Relaxed structures: LaH2I

Shear strain was applied to LaH2I between [11-20] and [0001]. The strain is the decrease of the right angle between them, in hundredths of a radian. Indices refer to the conventional cell of the ordered crystal (P-3m1). Only the atoms relaxed in the strained cells.

LaH2I (P-3m1), relaxed in LDA (our DFT code):
{"group": "P-3m1", "cell": {"a": 4.032, "c": 11.082}, "sites": [["H", "2c", 0, 0, 0.1344], ["H", "2d", "1/3", "2/3", 0.9348], ["I", "2d", "1/3", "2/3", 0.6506], ["La", "2d", "1/3", "2/3", 0.1521]]}

LaH2I (P-3m1), relaxed in vdW-DF3-opt2 (Quantum ESPRESSO):
{"group": "P-3m1", "cell": {"a": 4.086, "c": 11.304}, "sites": [["H", "2c", 0, 0, 0.1343], ["H", "2d", "1/3", "2/3", 0.9365], ["I", "2d", "1/3", "2/3", 0.651], ["La", "2d", "1/3", "2/3", 0.1512]]}

LaH2I (P-3m1), relaxed in r2SCAN+rVV10+SOC (our DFT code):
{"group": "P-3m1", "cell": {"a": 4.103, "c": 11.398}, "sites": [["H", "2c", 0, 0, 0.134], ["H", "2d", "1/3", "2/3", 0.9375], ["I", "2d", "1/3", "2/3", 0.6528], ["La", "2d", "1/3", "2/3", 0.1507]]}

LaH2I (P-3m1), +1.8% shear strain between [11-20] and [0001], relaxed in HSE06+D3 (VASP):
{"group": "P-1", "cell": {"a": 4.087, "b": 4.087, "c": 11.519, "alpha": 90.52, "beta": 90.52, "gamma": 120.0}, "sites": [["H", "2i", 0.0053, 0.0056, 0.1321], ["H", "2i", 0.3309, 0.6641, 0.9384], ["I", "2i", 0.3183, 0.6512, 0.6589], ["La", "2i", 0.3395, 0.6731, 0.1483]]}

LaH2I (P-3m1), +1.8% shear strain between [11-20] and [0001], relaxed in rVV10 (VASP):
{"group": "P-1", "cell": {"a": 4.134, "b": 4.134, "c": 11.417, "alpha": 90.52, "beta": 90.52, "gamma": 120.0}, "sites": [["H", "2i", 0.0028, 0.0032, 0.1355], ["H", "2i", 0.3323, 0.6654, 0.9373], ["I", "2i", 0.3219, 0.6546, 0.6492], ["La", "2i", 0.3368, 0.6705, 0.1514]]}

LaH2I (P-3m1), +1.8% shear strain between [11-20] and [0001], relaxed in r2SCAN+D3(BJ) (our DFT code):
{"group": "P-1", "cell": {"a": 4.102, "b": 4.102, "c": 11.416, "alpha": 90.52, "beta": 90.52, "gamma": 120.0}, "sites": [["H", "2i", 0.0038, 0.0042, 0.1336], ["H", "2i", 0.3317, 0.6648, 0.9377], ["I", "2i", 0.3206, 0.6533, 0.6538], ["La", "2i", 0.3379, 0.6716, 0.1503]]}

LaH2I (P-3m1), +1.8% shear strain between [11-20] and [0001], relaxed in LDA (our DFT code):
{"group": "P-1", "cell": {"a": 4.032, "b": 4.032, "c": 11.083, "alpha": 90.52, "beta": 90.52, "gamma": 120.0}, "sites": [["H", "2i", 0.0034, 0.0039, 0.1344], ["H", "2i", 0.3322, 0.6652, 0.9348], ["I", "2i", 0.3207, 0.6534, 0.6507], ["La", "2i", 0.3377, 0.6715, 0.152]]}

LaH2I (P-3m1), +1.8% shear strain between [11-20] and [0001], relaxed in vdW-DF3-opt2 (Quantum ESPRESSO):
{"group": "P-1", "cell": {"a": 4.086, "b": 4.086, "c": 11.306, "alpha": 90.52, "beta": 90.52, "gamma": 120.0}, "sites": [["H", "2i", 0.0034, 0.0039, 0.1343], ["H", "2i", 0.3321, 0.6652, 0.9365], ["I", "2i", 0.3211, 0.6537, 0.6511], ["La", "2i", 0.3376, 0.6713, 0.1512]]}

LaH2I (P-3m1), +1.8% shear strain between [11-20] and [0001], relaxed in r2SCAN+rVV10+SOC (our DFT code):
{"group": "P-1", "cell": {"a": 4.103, "b": 4.103, "c": 11.398, "alpha": 90.52, "beta": 90.52, "gamma": 120.0}, "sites": [["H", "2i", 0.0038, 0.0042, 0.1339], ["H", "2i", 0.3318, 0.6649, 0.9375], ["I", "2i", 0.3207, 0.6534, 0.6528], ["La", "2i", 0.3379, 0.6716, 0.1506]]}

LaH2I (P-3m1), +3.6% shear strain between [11-20] and [0001], relaxed in HSE06+D3 (VASP):
{"group": "P-1", "cell": {"a": 4.088, "b": 4.088, "c": 11.52, "alpha": 91.03, "beta": 91.03, "gamma": 119.99}, "sites": [["H", "2i", 0.0101, 0.0112, 0.1321], ["H", "2i", 0.3288, 0.6616, 0.9384], ["I", "2i", 0.3039, 0.6356, 0.659], ["La", "2i", 0.345, 0.6794, 0.1483]]}

LaH2I (P-3m1), +3.6% shear strain between [11-20] and [0001], relaxed in rVV10 (VASP):
{"group": "P-1", "cell": {"a": 4.134, "b": 4.134, "c": 11.418, "alpha": 91.03, "beta": 91.03, "gamma": 119.99}, "sites": [["H", "2i", 0.0075, 0.0088, 0.1352], ["H", "2i", 0.3302, 0.6628, 0.9373], ["I", "2i", 0.3086, 0.6396, 0.6495], ["La", "2i", 0.3424, 0.6769, 0.1512]]}

LaH2I (P-3m1), +3.6% shear strain between [11-20] and [0001], relaxed in r2SCAN+D3(BJ) (our DFT code):
{"group": "P-1", "cell": {"a": 4.102, "b": 4.102, "c": 11.417, "alpha": 91.03, "beta": 91.03, "gamma": 119.99}, "sites": [["H", "2i", 0.0079, 0.0094, 0.1335], ["H", "2i", 0.33, 0.6625, 0.9377], ["I", "2i", 0.3075, 0.6384, 0.6539], ["La", "2i", 0.3428, 0.6776, 0.1502]]}

LaH2I (P-3m1), +3.6% shear strain between [11-20] and [0001], relaxed in LDA (our DFT code):
{"group": "P-1", "cell": {"a": 4.032, "b": 4.032, "c": 11.085, "alpha": 91.03, "beta": 91.03, "gamma": 119.99}, "sites": [["H", "2i", 0.0068, 0.0086, 0.1343], ["H", "2i", 0.3311, 0.6632, 0.9348], ["I", "2i", 0.3082, 0.6389, 0.6508], ["La", "2i", 0.342, 0.677, 0.1519]]}

LaH2I (P-3m1), +3.6% shear strain between [11-20] and [0001], relaxed in vdW-DF3-opt2 (Quantum ESPRESSO):
{"group": "P-1", "cell": {"a": 4.087, "b": 4.087, "c": 11.307, "alpha": 91.03, "beta": 91.03, "gamma": 119.99}, "sites": [["H", "2i", 0.007, 0.0087, 0.1342], ["H", "2i", 0.3307, 0.6631, 0.9365], ["I", "2i", 0.3087, 0.6394, 0.6512], ["La", "2i", 0.342, 0.677, 0.1511]]}

LaH2I (P-3m1), +3.6% shear strain between [11-20] and [0001], relaxed in r2SCAN+rVV10+SOC (our DFT code):
{"group": "P-1", "cell": {"a": 4.103, "b": 4.103, "c": 11.4, "alpha": 91.03, "beta": 91.03, "gamma": 119.99}, "sites": [["H", "2i", 0.0076, 0.0091, 0.1338], ["H", "2i", 0.3302, 0.6627, 0.9375], ["I", "2i", 0.3081, 0.639, 0.653], ["La", "2i", 0.3425, 0.6774, 0.1506]]}

LaH2I (P-3m1), +5.4% shear strain between [11-20] and [0001], relaxed in HSE06+D3 (VASP):
{"group": "P-1", "cell": {"a": 4.088, "b": 4.088, "c": 11.523, "alpha": 91.55, "beta": 91.55, "gamma": 119.98}, "sites": [["H", "2i", 0.015, 0.0176, 0.1321], ["H", "2i", 0.3267, 0.6586, 0.9384], ["I", "2i", 0.2892, 0.6188, 0.659], ["La", "2i", 0.3507, 0.6866, 0.1483]]}

LaH2I (P-3m1), +5.4% shear strain between [11-20] and [0001], relaxed in rVV10 (VASP):
{"group": "P-1", "cell": {"a": 4.134, "b": 4.134, "c": 11.421, "alpha": 91.55, "beta": 91.55, "gamma": 119.98}, "sites": [["H", "2i", 0.0125, 0.0157, 0.1352], ["H", "2i", 0.328, 0.6596, 0.9373], ["I", "2i", 0.2952, 0.6227, 0.6497], ["La", "2i", 0.3482, 0.6846, 0.1512]]}

LaH2I (P-3m1), +5.4% shear strain between [11-20] and [0001], relaxed in r2SCAN+D3(BJ) (our DFT code):
{"group": "P-1", "cell": {"a": 4.102, "b": 4.102, "c": 11.42, "alpha": 91.55, "beta": 91.55, "gamma": 119.98}, "sites": [["H", "2i", 0.012, 0.0153, 0.1334], ["H", "2i", 0.3283, 0.6598, 0.9377], ["I", "2i", 0.2945, 0.6224, 0.6541], ["La", "2i", 0.3477, 0.6843, 0.1501]]}

LaH2I (P-3m1), +5.4% shear strain between [11-20] and [0001], relaxed in LDA (our DFT code):
{"group": "P-1", "cell": {"a": 4.032, "b": 4.032, "c": 11.087, "alpha": 91.55, "beta": 91.55, "gamma": 119.98}, "sites": [["H", "2i", 0.01, 0.0143, 0.1341], ["H", "2i", 0.3301, 0.6607, 0.9347], ["I", "2i", 0.2958, 0.6231, 0.6511], ["La", "2i", 0.3461, 0.6835, 0.1518]]}

LaH2I (P-3m1), +5.4% shear strain between [11-20] and [0001], relaxed in vdW-DF3-opt2 (Quantum ESPRESSO):
{"group": "P-1", "cell": {"a": 4.087, "b": 4.087, "c": 11.309, "alpha": 91.55, "beta": 91.55, "gamma": 119.98}, "sites": [["H", "2i", 0.0105, 0.0143, 0.1341], ["H", "2i", 0.3295, 0.6605, 0.9364], ["I", "2i", 0.2965, 0.6238, 0.6514], ["La", "2i", 0.3463, 0.6835, 0.151]]}

LaH2I (P-3m1), +5.4% shear strain between [11-20] and [0001], relaxed in r2SCAN+rVV10+SOC (our DFT code):
{"group": "P-1", "cell": {"a": 4.104, "b": 4.104, "c": 11.402, "alpha": 91.55, "beta": 91.55, "gamma": 119.98}, "sites": [["H", "2i", 0.0113, 0.0148, 0.1337], ["H", "2i", 0.3287, 0.6601, 0.9375], ["I", "2i", 0.2956, 0.6232, 0.6532], ["La", "2i", 0.347, 0.6839, 0.1505]]}
